Relaxed structures from a DFT study of Ag on Si's site in Si3N4 (P63/m)

They can include metastable forms and reference structures, such as a clean host or a free molecule. Learned potentials proposed many of the starting structures, and made any amorphous part.

A periodic cell (AgN96Si71, charge -1, net moment 2 μB), relaxed in HSE06:
168
Lattice="0 -13.173 0 11.4082 -6.5865 0 -3.8027 6.5865 11.6245" pbc="T T T"
N 8.632 -15.349 0.734
Si 5.389 -14.696 0.721
Si 10.031 -14.328 0.731
N 5.212 -12.963 0.722
N 1.388 -11.174 0.723
N 8.964 -11.209 0.735
Si -0.21 -10.508 0.702
Si 7.392 -10.487 0.741
N -0.012 -8.801 0.714
N 4.822 -8.754 0.733
N 7.61 -8.777 0.743
Si 1.574 -8.126 0.742
Si 9.204 -8.11 0.723
Si 6.228 -7.737 0.739
N 9.024 -6.387 0.716
N 1.001 -2.159 0.73
Si 2.415 -1.154 0.719
N 1.303 -6.431 0.782
N 5.198 -4.599 0.76
Si 3.59 -3.92 0.819
N 3.799 -2.192 0.752
N 10.396 -17.601 2.139
Si 7.819 -15.847 2.181
N 6.234 -15.14 2.178
N 2.395 -13.376 2.174
N 9.988 -13.378 2.182
Si 5.186 -12.022 2.178
Si 2.223 -11.65 2.166
Si 9.821 -11.653 2.178
N 3.813 -10.977 2.17
N 6.584 -10.995 2.187
Si 4.016 -9.26 2.182
N 2.43 -8.561 2.189
N 10.03 -8.566 2.178
N 6.199 -6.789 2.193
Si 1.386 -5.437 2.202
Si 8.989 -5.438 2.168
Si 6.022 -5.061 2.203
N 0.004 -4.39 2.185
N 7.616 -4.391 2.195
Si 0.212 -2.675 2.179
N 2.798 -4.433 2.28
N 8.625 -15.346 3.633
Si 5.396 -14.699 3.631
Si 10.029 -14.328 3.632
N 5.213 -12.973 3.627
N 1.393 -11.193 3.608
N 8.983 -11.199 3.629
Si -0.199 -10.504 3.574
Si 7.396 -10.5 3.635
N 0.001 -8.785 3.607
N 4.822 -8.761 3.634
N 7.602 -8.786 3.641
Si 1.591 -8.108 3.642
Si 9.194 -8.111 3.626
Si 6.224 -7.74 3.641
N 9.006 -6.391 3.612
N 1.018 -2.168 3.632
N 3.805 -2.198 3.65
Si 2.426 -1.154 3.626
N 1.4 -6.387 3.66
N 5.194 -4.607 3.662
Si 3.602 -3.917 3.689
N -1.002 2.153 4.984
Si 5.184 -12.023 5.079
Si 2.218 -11.648 5.067
N 3.812 -10.978 5.067
N 6.59 -11.011 5.081
Si 4.014 -9.26 5.087
N 2.43 -8.553 5.094
N -1.414 -6.788 5.082
N 6.186 -6.792 5.092
Si 1.381 -5.434 5.104
Si 8.995 -5.439 5.069
Si -1.587 -5.063 5.078
Si 6.026 -5.066 5.106
N 0.004 -4.389 5.087
N 2.78 -4.41 5.125
N 7.616 -4.391 5.096
Si 0.212 -2.673 5.082
Si 7.821 -2.676 5.086
N -1.377 -1.979 5.077
N 6.233 -1.976 5.082
N 2.4 -0.202 5.075
Si -0.214 -10.505 6.446
N 8.608 -15.331 6.535
N 5.224 -12.972 6.531
N 1.395 -11.185 6.509
N 8.988 -11.176 6.522
Si 7.392 -10.508 6.531
N -0.005 -8.777 6.509
N 4.829 -8.765 6.534
N 7.591 -8.802 6.541
Si 9.178 -8.127 6.524
Si -1.388 -7.739 6.539
Si 6.227 -7.742 6.541
N 8.912 -6.433 6.488
N 5.166 -4.621 6.549
N 1.018 -2.165 6.533
N 3.81 -2.189 6.537
Si 5.404 -1.522 6.537
Si 2.427 -1.151 6.529
Si 1.585 -8.107 6.551
N 1.403 -6.376 6.559
Si 3.592 -3.9 6.558
N -1.173 2.119 7.656
Si -2.482 1.132 7.934
Si 5.198 -12.022 7.983
N 3.834 -10.977 7.953
N 6.605 -11.012 7.987
Si 4.023 -9.263 7.987
N 2.454 -8.536 7.99
N -1.472 -6.757 7.971
N 6.178 -6.797 7.997
Si 1.386 -5.409 7.997
Si 5.98 -5.073 8.006
Si -1.594 -5.038 7.978
N 0.001 -4.373 7.99
N 2.773 -4.374 8.001
N 7.555 -4.4 8.003
Si 0.21 -2.654 7.99
Si 7.82 -2.695 7.987
N -1.378 -1.954 7.986
N 6.234 -1.972 7.993
N 2.403 -0.205 7.974
Si 2.236 1.526 7.965
Si 7.404 -10.488 9.432
N 4.831 -8.778 9.446
N 7.609 -8.772 9.441
N 0.027 -8.524 9.441
Si 1.635 -8.065 9.448
Si -1.421 -7.679 9.441
Si 6.221 -7.744 9.448
N -2.413 -4.582 9.436
N 1.014 -2.149 9.445
Si -2.209 -1.494 9.445
Si 5.397 -1.52 9.442
Si 2.423 -1.128 9.446
N -2.405 0.229 9.447
N 5.215 0.205 9.437
N 1.563 1.986 9.447
Ag -0.374 2.611 9.445
N -2.777 4.398 9.445
N 1.477 -6.33 9.452
N 5.135 -4.631 9.453
Si 3.574 -3.89 9.459
N 3.8 -2.18 9.451
Si 5.198 -12.023 10.891
N 3.835 -10.976 10.935
N 6.605 -11.013 10.875
Si 4.023 -9.263 10.906
N 2.454 -8.536 10.905
N -1.47 -6.758 10.91
N 6.178 -6.797 10.9
Si 1.387 -5.409 10.907
Si 5.979 -5.073 10.9
Si -1.592 -5.039 10.895
N 0.003 -4.373 10.895
N 2.774 -4.374 10.918
N 7.554 -4.4 10.897
Si 0.21 -2.654 10.9
Si 7.819 -2.695 10.902
N -1.377 -1.952 10.904
N 6.232 -1.973 10.893
N 2.403 -0.205 10.918
Si 2.236 1.527 10.928
Si -2.482 1.131 10.96
N -1.17 2.114 11.233

A periodic cell (AgN96Si71, charge -1, net moment 2 μB), relaxed in HSE06:
168
Lattice="0 -13.173 0 11.4082 -6.5865 0 -3.8027 6.5865 11.6245" pbc="T T T"
N 8.637 -15.384 0.716
Si 5.429 -14.686 0.711
Si 10.024 -14.35 0.721
N 5.231 -12.962 0.721
N 1.38 -11.218 0.732
N 8.956 -11.223 0.727
Si -0.208 -10.518 0.728
Si 7.387 -10.496 0.731
N 0 -8.799 0.728
N 4.805 -8.747 0.731
Si 1.595 -8.134 0.74
Si 6.212 -7.736 0.735
N 1.473 -6.416 0.746
N 9.006 -6.381 0.744
N 5.176 -4.614 0.725
Si 3.59 -3.89 0.731
N 3.855 -2.186 0.714
Si 2.483 -14.304 0.784
N 7.575 -8.782 0.765
Si 9.174 -8.112 0.752
N 1.175 -2.118 1.062
N 10.391 -17.593 2.185
Si 7.818 -15.859 2.159
N 6.244 -15.138 2.169
N 10.006 -13.383 2.159
N 2.498 -13.326 2.229
Si 5.182 -12.016 2.177
Si 9.824 -11.651 2.167
Si 2.231 -11.631 2.194
N 3.819 -10.957 2.177
N 6.581 -10.994 2.184
Si 4.018 -9.25 2.187
N 2.421 -8.583 2.196
N 10.015 -8.574 2.208
N 6.186 -6.787 2.187
Si 1.39 -5.434 2.179
Si 8.983 -5.435 2.189
Si 6.006 -5.063 2.18
N 0.006 -4.396 2.209
N 2.802 -4.428 2.183
N 7.6 -4.396 2.18
Si 0.215 -2.667 2.272
N 8.629 -15.349 3.592
Si 5.384 -14.693 3.611
Si 10.029 -14.325 3.614
N 5.223 -12.966 3.626
N 1.378 -11.193 3.641
N 8.98 -11.206 3.624
Si -0.211 -10.5 3.635
Si 7.396 -10.499 3.631
N -0.003 -8.784 3.631
N 4.819 -8.748 3.637
Si 1.588 -8.109 3.639
Si 6.226 -7.735 3.639
N 1.415 -6.384 3.636
N 9.009 -6.383 3.643
N 5.177 -4.61 3.635
Si 3.589 -3.91 3.632
N 3.794 -2.195 3.622
Si 2.414 -1.147 3.649
N 7.598 -8.781 3.651
Si 9.192 -8.11 3.651
N 1.004 -2.152 3.733
Si 7.808 -2.669 5.029
Si 5.186 -12.019 5.076
Si 2.216 -11.648 5.091
N 3.808 -10.973 5.077
N 6.588 -10.998 5.083
Si 4.013 -9.258 5.083
N 2.427 -8.559 5.089
N -1.399 -6.786 5.058
N 6.196 -6.786 5.09
Si 1.381 -5.431 5.086
Si 8.983 -5.431 5.092
Si -1.59 -5.065 5.076
Si 6.013 -5.06 5.087
N 0 -4.388 5.111
N 2.785 -4.413 5.085
N 7.604 -4.388 5.068
Si 0.201 -2.668 5.143
N -1.391 -1.979 5.109
N 6.215 -1.979 5.055
N 2.403 -0.195 5.106
N -1.016 2.168 5.086
N 8.612 -15.326 6.438
N 5.21 -12.97 6.524
N 1.379 -11.193 6.54
N 8.979 -11.198 6.529
Si -0.211 -10.498 6.539
Si 7.394 -10.499 6.535
N -0.002 -8.783 6.533
N 4.826 -8.763 6.53
N 7.597 -8.782 6.548
Si 1.589 -8.106 6.54
Si -1.384 -7.735 6.516
Si 6.224 -7.737 6.54
N 1.422 -6.381 6.535
N 9.015 -6.383 6.544
N 5.176 -4.619 6.54
Si 3.591 -3.912 6.536
N 3.794 -2.195 6.523
Si 5.388 -1.525 6.515
Si 2.421 -1.148 6.55
Si 9.187 -8.108 6.552
N 1.014 -2.158 6.579
N -1.302 -6.741 7.936
Si 7.82 -2.665 7.899
Si 5.181 -12.022 7.979
N 3.8 -10.982 7.975
N 6.588 -11.005 7.985
Si 4.018 -9.272 7.976
N 2.445 -8.55 7.982
N 6.198 -6.796 7.995
Si 1.378 -5.431 7.987
Si 6.02 -5.063 7.997
Si -1.573 -5.047 7.975
N 0.014 -4.372 8.004
N 2.778 -4.409 7.983
N 7.611 -4.394 7.966
Si 0.211 -2.664 8.016
N -1.386 -1.999 7.994
N 6.211 -1.987 7.958
N 2.386 -0.198 8.001
Si -2.414 1.155 7.999
Si 2.206 1.524 7.995
N -1 2.16 7.988
N -2.631 4.473 9.109
Si 7.397 -10.518 9.442
N 0.053 -8.773 9.445
N 4.833 -8.798 9.425
N 7.604 -8.799 9.447
Si 1.628 -8.1 9.442
Si 6.22 -7.763 9.435
Si -1.319 -7.717 9.383
N 1.429 -6.376 9.443
N -2.424 -4.634 9.438
N 5.153 -4.636 9.437
Si 3.584 -3.91 9.436
N 3.772 -2.196 9.407
Si -2.21 -1.547 9.448
Si 5.37 -1.526 9.414
N -2.331 0.172 9.432
N 5.204 0.206 9.424
N 1.375 1.974 9.449
Si -0.212 2.696 9.441
N 1.001 -2.159 9.467
Si 2.409 -1.15 9.451
Si 5.184 -12.044 10.896
N 3.807 -10.993 10.892
N 6.592 -11.023 10.897
Si 4.033 -9.282 10.884
N 2.472 -8.541 10.889
N -1.397 -6.815 10.896
N 6.13 -6.842 10.89
Si 1.386 -5.428 10.894
Si -1.592 -5.092 10.897
Si 5.972 -5.108 10.895
N 7.58 -4.649 10.901
N -0.002 -4.401 10.901
N 2.776 -4.394 10.896
Si 0.203 -2.684 10.91
N -1.388 -2.004 10.906
N 6.044 -1.985 10.895
N 2.392 -0.204 10.905
Si -2.38 1.093 10.901
Si 2.21 1.521 10.9
N -1.025 2.189 10.898
Ag -3.427 3.976 10.897

A periodic cell (AgN96Si71, charge -2, net moment 1 μB), relaxed in HSE06:
168
Lattice="0 -13.173 0 11.4082 -6.5865 0 -3.8027 6.5865 11.6245" pbc="T T T"
N 8.645 -15.396 0.725
Si 5.45 -14.68 0.711
Si 10.023 -14.349 0.723
N 5.241 -12.955 0.722
N 1.382 -11.217 0.73
N 8.948 -11.228 0.731
Si -0.207 -10.52 0.727
Si 7.383 -10.49 0.735
N -0.001 -8.8 0.73
N 4.787 -8.734 0.729
Si 1.591 -8.127 0.739
Si 9.148 -8.116 0.736
Si 6.198 -7.732 0.738
N 1.467 -6.414 0.746
N 8.984 -6.375 0.75
N 5.184 -4.606 0.727
Si 3.586 -3.884 0.726
N 3.889 -2.186 0.706
Si 2.502 -14.319 0.776
N 7.541 -8.782 0.806
N 1.269 -2.18 1.062
N 10.393 -17.595 2.185
Si 7.823 -15.859 2.169
N 6.256 -15.127 2.176
N 10.005 -13.382 2.164
N 2.51 -13.32 2.222
Si 5.182 -12.015 2.18
Si 2.235 -11.633 2.189
Si 9.828 -11.646 2.165
N 3.82 -10.952 2.177
N 6.58 -10.997 2.192
Si 4.014 -9.246 2.186
N 2.418 -8.581 2.197
N 10.022 -8.565 2.192
N 6.175 -6.78 2.191
Si 1.391 -5.43 2.176
Si 8.98 -5.434 2.189
Si 6.006 -5.057 2.181
N 0.009 -4.393 2.212
N 2.818 -4.447 2.185
N 7.601 -4.393 2.192
Si 0.236 -2.657 2.229
N 8.634 -15.349 3.603
Si 5.384 -14.694 3.615
Si 10.03 -14.322 3.621
N 5.223 -12.966 3.629
N 1.381 -11.192 3.637
N 8.981 -11.206 3.627
Si -0.209 -10.5 3.635
Si 7.399 -10.496 3.632
N -0.002 -8.783 3.634
N 4.821 -8.745 3.636
Si 1.588 -8.106 3.64
Si 9.203 -8.111 3.638
Si 6.23 -7.733 3.638
N 1.413 -6.383 3.637
N 9.01 -6.382 3.644
N 5.183 -4.602 3.641
Si 3.591 -3.911 3.629
N 3.794 -2.196 3.616
Si 2.409 -1.15 3.632
N 7.603 -8.779 3.658
N 0.996 -2.145 3.724
Si 7.809 -2.665 5.043
Si 5.188 -12.02 5.078
Si 2.219 -11.65 5.086
N 3.811 -10.972 5.073
N 6.59 -10.998 5.086
Si 4.016 -9.257 5.081
N 2.429 -8.557 5.089
N -1.397 -6.786 5.067
N 6.198 -6.783 5.091
Si 1.381 -5.428 5.085
Si 8.985 -5.43 5.092
Si -1.587 -5.066 5.079
Si 6.018 -5.055 5.09
N 0.001 -4.386 5.112
N 2.787 -4.413 5.084
N 7.608 -4.385 5.071
Si 0.201 -2.664 5.132
N -1.391 -1.978 5.106
N 6.216 -1.977 5.059
N 2.404 -0.196 5.097
N -1.012 2.167 5.086
N 8.605 -15.318 6.45
N 5.212 -12.969 6.525
N 1.386 -11.185 6.533
N 8.981 -11.197 6.532
Si -0.207 -10.499 6.54
Si 7.396 -10.498 6.538
N -0.001 -8.783 6.537
N 4.831 -8.763 6.527
N 7.597 -8.781 6.548
Si 1.589 -8.105 6.542
Si 9.186 -8.106 6.547
Si -1.389 -7.737 6.533
Si 6.226 -7.733 6.541
N 1.421 -6.38 6.533
N 9.013 -6.382 6.542
N 5.178 -4.617 6.542
Si 3.593 -3.909 6.536
N 3.799 -2.192 6.515
Si 5.398 -1.526 6.528
Si 2.424 -1.147 6.544
N 1.014 -2.156 6.573
N -1.29 -6.735 7.943
Si 7.841 -2.655 7.943
Si 5.179 -12.022 7.98
N 3.801 -10.979 7.964
N 6.589 -11.007 7.986
Si 4.024 -9.272 7.974
N 2.459 -8.538 7.98
N 6.197 -6.794 7.997
Si 1.378 -5.429 7.985
Si 6.025 -5.056 8.003
Si -1.569 -5.048 7.979
N 0.015 -4.367 8.003
N 2.777 -4.413 7.978
N 7.614 -4.391 7.965
Si 0.208 -2.66 8.011
N -1.391 -1.997 7.99
N 6.219 -1.979 7.975
N 2.375 -0.192 7.992
Si -2.413 1.159 8.001
Si 2.205 1.529 7.992
N -0.983 2.141 7.984
N -2.536 4.409 9.112
Si 7.398 -10.519 9.445
N 4.842 -8.809 9.421
N 7.603 -8.8 9.447
Si 1.649 -8.093 9.447
Si 6.219 -7.763 9.439
Si -1.3 -7.732 9.391
N 1.439 -6.369 9.443
N -2.422 -4.632 9.44
N 5.145 -4.64 9.438
Si 3.579 -3.904 9.433
N 3.737 -2.196 9.366
Si -2.213 -1.54 9.445
Si 5.344 -1.53 9.432
Si 2.395 -1.146 9.443
N -2.337 0.174 9.431
N 5.181 0.212 9.419
N 1.383 1.982 9.446
Si -0.215 2.702 9.444
N 0.088 -8.772 9.453
N 0.983 -2.147 9.464
N 3.807 -10.991 10.892
N 6.592 -11.028 10.898
Si 4.046 -9.285 10.887
N 2.502 -8.521 10.891
N 6.11 -6.852 10.893
N -1.367 -6.808 10.896
Si 1.387 -5.422 10.895
Si -1.586 -5.098 10.897
Si 5.977 -5.109 10.897
N 7.57 -4.647 10.902
N 0 -4.393 10.901
N 2.774 -4.386 10.897
Si 0.193 -2.677 10.908
N -1.397 -2.002 10.905
N 5.954 -1.965 10.896
N 2.383 -0.203 10.903
Si -2.393 1.11 10.901
Si 5.179 1.121 10.897
Si 2.208 1.524 10.899
N -0.997 2.154 10.897
Ag -3.517 3.953 10.9
